Relaxed crystal structures

Li3BaP2 (C2/m), relaxed in r2SCAN+rVV10:
{"group": "C2/m", "cell": {"a": 15.33, "b": 4.339, "c": 7.684, "beta": 113.83}, "sites": [["Li", "4i", 0.0238, 0, 0.344], ["Li", "4i", 0.3194, 0, 0.5522], ["Li", "4i", 0.399, 0, 0.309], ["Ba", "4i", 0.1537, 0, 0.0867], ["P", "4i", 0.1717, 0, 0.6514], ["P", "4i", 0.4842, 0, 0.8438]]}

Li3HoP2 (P-3m1), relaxed in r2SCAN+rVV10:
{"group": "P-3m1", "cell": {"a": 4.078, "c": 6.561}, "sites": [["Li", "1a", 0, 0, 0], ["Li", "2d", "1/3", "2/3", 0.1466], ["Ho", "1b", 0, 0, 0.5], ["P", "2d", "1/3", "2/3", 0.7511]]}
